Relaxed crystal structures

SrZnGa2S5 (R-3c), relaxed in r2SCAN:
{"group": "R-3c", "cell": {"a": 6.293, "c": 35.8}, "sites": [["Sr", "6b", 0, 0, 0], ["Zn", "6a", 0, 0, 0.25], ["Ga", "12c", 0, 0, 0.1143], ["S", "12c", 0, 0, 0.1738], ["S", "18e", 0.3598, 0, 0.25]]}

SrZnGa2S5 (P212121), relaxed in r2SCAN:
{"group": "P2_12_12_1", "cell": {"a": 12.513, "b": 11.278, "c": 5.943}, "sites": [["Sr", "4a", 0.2865, 0.8329, -0.0531], ["Zn", "4a", 0.7129, 0.0933, 0.0858], ["Ga", "4a", 0.5292, 0.0752, 0.586], ["Ga", "4a", 0.4687, 0.2595, 0.0858], ["S", "4a", 0.7021, 0.0775, 0.4782], ["S", "4a", 0.5368, 0.0809, -0.0272], ["S", "4a", 0.4654, 0.2541, 0.4727], ["S", "4a", 0.4223, 0.9198, 0.5048], ["S", "4a", 0.2024, 0.7699, 0.4795]]}

SrZnGa2S5 (Pna21), relaxed in r2SCAN:
{"group": "Pna2_1", "cell": {"a": 9.241, "b": 14.584, "c": 6.162}, "sites": [["Sr", "4a", 0.7454, 0.1621, 0.74], ["Zn", "4a", 0.0504, 0.0823, 0.228], ["Ga", "4a", 0.2747, 0.053, 0.7319], ["Ga", "4a", 0.4549, 0.155, 0.2332], ["S", "4a", 0.0411, 0.064, 0.6049], ["S", "4a", 0.2899, 0.0518, 0.1075], ["S", "4a", 0.4143, 0.1683, 0.5975], ["S", "4a", 0.6812, 0.0967, 0.1835], ["S", "4a", 0.495, 0.2847, 1.0474]]}

SrZnGa2S5 (P212121), relaxed in r2SCAN:
{"group": "P2_12_12_1", "cell": {"a": 9.38, "b": 9.248, "c": 9.339}, "sites": [["Sr", "4a", 0.3899, 0.3938, 0.4013], ["Zn", "4a", 0.9663, 0.8525, 0.2093], ["Ga", "4a", 0.2069, 0.9769, 0.867], ["Ga", "4a", 0.8651, 0.207, 0.9672], ["S", "4a", 0.0479, 0.0504, 0.0468], ["S", "4a", 0.6895, 0.6954, 0.6877], ["S", "4a", 0.1464, 0.1954, 0.4523], ["S", "4a", 0.4459, 0.1375, 0.2065], ["S", "4a", 0.2093, 0.4439, 0.1427]]}

SrZnGa2S5 (P1), relaxed in r2SCAN:
{"group": "P1", "cell": {"a": 9.423, "b": 9.402, "c": 9.416, "alpha": 90.68, "beta": 90.63, "gamma": 90.26}, "sites": [["Sr", "1a", 0.375, 0.375, 0.375], ["Sr", "1a", 0.1244, 0.6232, 0.8686], ["Sr", "1a", 0.6252, 0.8668, 0.1259], ["Sr", "1a", 0.8784, 0.1204, 0.6123], ["Zn", "1a", 0.0468, 0.9782, 0.2887], ["Zn", "1a", 0.7141, 0.513, 0.1296], ["Zn", "1a", 0.1381, 0.7078, 0.5126], ["Zn", "1a", 0.5264, 0.1253, 0.7046], ["Ga", "1a", 0.2936, 0.041, 0.9779], ["Ga", "1a", 0.9884, 0.2829, 0.0353], ["Ga", "1a", 0.4547, 0.7518, 0.6974], ["Ga", "1a", 0.7032, 0.4467, 0.7509], ["Ga", "1a", 0.759, 0.6985, 0.4482], ["Ga", "1a", 0.6218, 0.2212, 0.0224], ["Ga", "1a", 0.0325, 0.6149, 0.2247], ["Ga", "1a", 0.2317, 0.0286, 0.6098], ["S", "1a", 0.0591, 0.0485, 0.0442], ["S", "1a", 0.4498, 0.9393, 0.5472], ["S", "1a", 0.9486, 0.5476, 0.4429], ["S", "1a", 0.5559, 0.4405, 0.9409], ["S", "1a", 0.7986, 0.2838, 0.1839], ["S", "1a", 0.6962, 0.6879, 0.6909], ["S", "1a", 0.3, 0.1879, 0.7887], ["S", "1a", 0.1969, 0.783, 0.2855], ["S", "1a", 0.1376, 0.1628, 0.4363], ["S", "1a", 0.3777, 0.8108, 0.9274], ["S", "1a", 0.8752, 0.681, 0.0564], ["S", "1a", 0.6259, 0.3038, 0.5699], ["S", "1a", 0.4426, 0.129, 0.1561], ["S", "1a", 0.9341, 0.3704, 0.8079], ["S", "1a", 0.066, 0.8725, 0.6811], ["S", "1a", 0.5786, 0.6142, 0.3064], ["S", "1a", 0.1624, 0.4329, 0.1243], ["S", "1a", 0.8119, 0.9238, 0.3736], ["S", "1a", 0.6927, 0.0523, 0.8694], ["S", "1a", 0.3119, 0.5704, 0.6233]]}

SrZnGa2S5 (P21), relaxed in r2SCAN:
{"group": "P2_1", "cell": {"a": 9.464, "b": 9.479, "c": 9.449, "beta": 88.73}, "sites": [["Sr", "2a", 0.3622, 0.375, 0.1309], ["Sr", "2a", 0.8558, 0.134, 0.3806], ["Zn", "2a", 0.033, 0.2475, 0.9922], ["Zn", "2a", 0.4386, -0.0131, 0.534], ["Ga", "2a", 0.2628, 0.9745, 0.868], ["Ga", "2a", 0.1384, 0.2674, 0.7004], ["Ga", "2a", 0.1836, 0.9577, 0.2389], ["Ga", "2a", 0.5084, 0.2277, 0.7185], ["S", "2a", 0.0518, 0.0703, 0.8108], ["S", "2a", 0.5785, 0.4581, 0.7077], ["S", "2a", 0.3274, 0.2208, 0.5575], ["S", "2a", 0.2022, 0.8154, 0.0442], ["S", "2a", 0.1805, 0.4239, 0.8761], ["S", "2a", 0.6582, 0.0687, 0.6186], ["S", "2a", 0.1192, 0.1889, 0.2105], ["S", "2a", 0.3644, 0.8295, 0.7056], ["S", "2a", 0.4393, 0.1284, 0.9331], ["S", "2a", 0.9577, 0.3717, 0.5777]]}

SrZnGa2S5 (P212121), relaxed in r2SCAN:
{"group": "P2_12_12_1", "cell": {"a": 13.477, "b": 13.134, "c": 9.514}, "sites": [["Sr", "4a", 0.2384, 0.3699, 0.2509], ["Sr", "4a", 0.1171, -0.0186, 0.0025], ["Zn", "4a", 1.0081, 0.2686, 0.1102], ["Zn", "4a", 0.0064, 0.1976, 0.6583], ["Ga", "4a", 0.9131, 0.4701, 0.1219], ["Ga", "4a", 0.07, 0.442, 0.8397], ["Ga", "4a", 0.232, 0.2241, 0.8483], ["Ga", "4a", 0.8923, 0.1447, 0.4028], ["S", "4a", 0.9314, 0.3685, 0.9282], ["S", "4a", 0.8683, 0.1684, 0.1663], ["S", "4a", 0.063, 0.1367, 0.4256], ["S", "4a", 0.1328, 0.3133, 0.6974], ["S", "4a", 0.0211, 0.4024, 0.2801], ["S", "4a", 0.1639, 0.2022, 0.0665], ["S", "4a", 0.9596, 0.0708, 0.8125], ["S", "4a", 0.8578, 0.266, 0.565], ["S", "4a", 0.1846, 0.5023, -0.0004], ["S", "4a", 0.2601, 0.0586, 0.7772]]}

SrZnGa2S5 (P1), relaxed in r2SCAN:
{"group": "P1", "cell": {"a": 6.225, "b": 6.285, "c": 49.869, "alpha": 91.47, "beta": 88.01, "gamma": 120.42}, "sites": [["Sr", "1a", 0, 0, 0], ["Sr", "1a", -0.0271, -0.0004, 0.1023], ["Sr", "1a", -0.052, 0.0088, 0.2049], ["Sr", "1a", -0.0762, 0.0175, 0.3075], ["Sr", "1a", -0.1001, 0.0262, 0.4101], ["Sr", "1a", -0.124, 0.0351, 0.5127], ["Sr", "1a", -0.1471, 0.0435, 0.6154], ["Sr", "1a", -0.1846, 0.0442, 0.7175], ["Zn", "1a", 0.0927, 0.0084, 0.7836], ["Zn", "1a", 0.7446, 0.3453, 0.7834], ["Zn", "1a", 0.7447, -0.0061, 0.8371], ["Zn", "1a", 0.1052, 0.6689, 0.8384], ["Zn", "1a", 0.0647, 0.0474, 0.8805], ["Zn", "1a", 0.7034, 0.3719, 0.8792], ["Zn", "1a", 0.7163, 0.032, 0.9339], ["Zn", "1a", 0.063, 0.695, 0.9342], ["Ga", "1a", 0.4303, 0.6802, 0.7792], ["Ga", "1a", 0.3783, 0.3608, 0.9384], ["Ga", "1a", 0.282, 0.571, 0.0512], ["Ga", "1a", 0.5535, 0.2877, 0.0516], ["Ga", "1a", 0.6637, 0.2833, 0.1536], ["Ga", "1a", 0.3943, 0.7239, 0.1536], ["Ga", "1a", 0.2322, 0.5882, 0.2562], ["Ga", "1a", 0.5018, 0.2987, 0.2562], ["Ga", "1a", 0.6156, 0.3007, 0.3588], ["Ga", "1a", 0.3461, 0.7416, 0.3588], ["Ga", "1a", 0.1843, 0.6057, 0.4614], ["Ga", "1a", 0.4539, 0.3163, 0.4614], ["Ga", "1a", 0.5677, 0.3184, 0.564], ["Ga", "1a", 0.2983, 0.7589, 0.564], ["Ga", "1a", 0.1386, 0.6244, 0.6664], ["Ga", "1a", 0.4106, 0.3409, 0.666], ["S", "1a", 0.2091, 0.8888, 0.0502], ["S", "1a", 0.8811, 0.2257, 0.0513], ["S", "1a", 0.4936, 0.4918, 0.0176], ["S", "1a", 0.4726, 0.4952, 0.0857], ["S", "1a", 0.7418, 0.676, 0.1537], ["S", "1a", 0.0629, 0.3355, 0.1536], ["S", "1a", 0.4706, -0.0006, 0.1196], ["S", "1a", 0.4545, 0.0051, 0.1876], ["S", "1a", 0.1543, 0.9026, 0.2562], ["S", "1a", 0.8324, 0.2411, 0.2562], ["S", "1a", 0.4413, 0.5057, 0.2223], ["S", "1a", 0.4254, 0.5115, 0.2902], ["S", "1a", 0.6934, 0.6933, 0.3588], ["S", "1a", 0.0149, 0.3532, 0.3588], ["S", "1a", 0.4225, 0.0169, 0.3248], ["S", "1a", 0.4065, 0.0227, 0.3928], ["S", "1a", 0.1063, 0.9202, 0.4614], ["S", "1a", 0.7844, 0.2587, 0.4614], ["S", "1a", 0.3933, 0.5232, 0.4274], ["S", "1a", 0.3774, 0.529, 0.4954], ["S", "1a", 0.6459, 0.7111, 0.564], ["S", "1a", -0.0331, 0.3706, 0.564], ["S", "1a", 0.3744, 0.0343, 0.5301], ["S", "1a", 0.3587, 0.0403, 0.598], ["S", "1a", 0.065, 0.9422, 0.6675], ["S", "1a", 0.7376, 0.2786, 0.6664], ["S", "1a", 0.3443, 0.5415, 0.6319], ["S", "1a", 0.3335, 0.55, 0.7], ["S", "1a", 0.4294, 0.0071, 0.7609], ["S", "1a", 0.768, 0.6788, 0.7606], ["S", "1a", 0.0861, 0.3362, 0.7648], ["S", "1a", 0.1215, 0.0281, 0.8294], ["S", "1a", 0.4278, 0.6333, 0.8234], ["S", "1a", 0.7279, 0.3366, 0.8294], ["S", "1a", 0.6878, 0.013, 0.8882], ["S", "1a", 0.3812, 0.4082, 0.8941], ["S", "1a", 0.0806, 0.7043, 0.8883], ["S", "1a", 0.3793, 0.0333, 0.9565], ["S", "1a", 0.0405, 0.3619, 0.957], ["S", "1a", 0.7218, 0.7044, 0.953]]}

SrGa2S4 (Ama2), relaxed in r2SCAN:
{"group": "Ama2", "cell": {"a": 10.456, "b": 10.34, "c": 6.17}, "sites": [["Sr", "4a", 0, 0, 0], ["Ga", "4b", 0.25, 0.1491, 0.4279], ["Ga", "4b", 0.25, 0.2833, 0.0018], ["S", "4b", 0.25, 0.102, 0.7822], ["S", "4b", 0.25, 0.4469, 0.7661], ["S", "8c", 0.0865, 0.2519, 0.2475]]}

SrZnGa2S5 (Cm), relaxed in r2SCAN:
{"group": "Cm", "cell": {"a": 6.004, "b": 24.82, "c": 6.376, "beta": 119.01}, "sites": [["Sr", "4b", 0.991, 0.1018, 0.991], ["Zn", "4b", 0.2769, 0.2082, 0.6941], ["Ga", "4b", 0.5703, 0.2065, 0.2924], ["Ga", "2a", 0.2921, 0, 0.5763], ["Ga", "2a", 0.5583, 0, 0.2853], ["S", "2a", 0.2165, 0, 0.891], ["S", "2a", 0.8979, 0, 0.2306], ["S", "4b", 0.4939, 0.0688, 0.4931], ["S", "4b", 0.5171, 0.1498, 0.9995], ["S", "4b", 0.877, 0.1987, 0.6801], ["S", "4b", 0.1808, 0.203, 0.2866]]}

SrZnGa2S5 (Cm), relaxed in r2SCAN:
{"group": "Cm", "cell": {"a": 6.067, "b": 101.382, "c": 6.285, "beta": 119.98}, "sites": [["Sr", "4b", 0, 0.0254, 0], ["Sr", "4b", 0, 0.0763, 0], ["Sr", "4b", 0.0001, 0.1272, 0], ["Sr", "4b", 0.9938, 0.1777, 0.9933], ["Zn", "4b", 0.2713, 0.2036, 0.6901], ["Zn", "4b", 0.7585, 0.2243, 0.6923], ["Zn", "4b", 0.055, 0.2245, 0.2862], ["Zn", "4b", 0.3939, 0.2397, 0.9837], ["Ga", "4b", 0.5604, 0.2034, 0.2901], ["Ga", "2a", 0.7012, 0, 0.278], ["Ga", "2a", 0.4326, 0, 0.7195], ["Ga", "4b", 0.2979, 0.0509, 0.5781], ["Ga", "4b", 0.5648, 0.0509, 0.2853], ["Ga", "4b", 0.7011, 0.1017, 0.278], ["Ga", "4b", 0.4325, 0.1017, 0.7195], ["Ga", "4b", 0.2976, 0.1526, 0.5779], ["Ga", "4b", 0.5651, 0.1526, 0.2869], ["S", "2a", 0.7878, 0, 0.6721], ["S", "2a", 0.1072, 0, 0.3285], ["S", "4b", 0.4986, 0.0167, 0.9966], ["S", "4b", 0.2133, 0.0509, 0.8893], ["S", "4b", 0.8992, 0.0509, 0.2254], ["S", "4b", 0.501, 0.0341, 0.497], ["S", "4b", 0.501, 0.0677, 0.4971], ["S", "4b", 0.7877, 0.1017, 0.6721], ["S", "4b", 0.1071, 0.1017, 0.3284], ["S", "4b", 0.4986, 0.085, 0.9966], ["S", "4b", 0.4986, 0.1184, 0.9966], ["S", "4b", 0.2151, 0.1526, 0.89], ["S", "4b", 0.8984, 0.1525, 0.226], ["S", "4b", 0.5006, 0.1358, 0.4973], ["S", "4b", 0.4996, 0.1694, 0.4967], ["S", "4b", 0.5183, 0.1894, -0.0008], ["S", "4b", 0.8784, 0.2021, 0.6845], ["S", "4b", 0.1795, 0.2025, 0.2842], ["S", "4b", 0.3772, 0.2265, 0.6838], ["S", "4b", 0.6765, 0.2259, 0.2908], ["S", "4b", 0.0229, 0.2388, 0.9904]]}

SrZnGa2S5 (Pca21), relaxed in r2SCAN:
{"group": "Pca2_1", "cell": {"a": 12.733, "b": 10.895, "c": 11.903}, "sites": [["Sr", "4a", 0.0292, 0.2361, 0], ["Sr", "4a", 0.0397, 0.222, 0.4463], ["Zn", "4a", 0.184, 0.5229, 0.0062], ["Zn", "4a", 0.2416, 0.6866, 0.7592], ["Ga", "4a", 0.0055, 0.4999, 0.7736], ["Ga", "4a", 0.2176, 0.0073, 0.7295], ["Ga", "4a", 0.2369, 0.3311, 0.772], ["Ga", "4a", 0.2401, 0.8814, 0.0107], ["S", "4a", 0.0072, 0.5119, 0.9631], ["S", "4a", 0.0665, 0.6845, 0.7202], ["S", "4a", 0.0682, 0.3146, 0.7175], ["S", "4a", 0.1154, 0.9902, 0.5689], ["S", "4a", 0.1276, 0.9856, 0.8945], ["S", "4a", 0.164, 0.8525, 0.1849], ["S", "4a", 0.1665, 0.1645, 0.2218], ["S", "4a", 0.1718, 0.5042, 0.2061], ["S", "4a", 0.2136, 0.6928, 0.4486], ["S", "4a", 0.249, 0.3325, 0.9601]]}
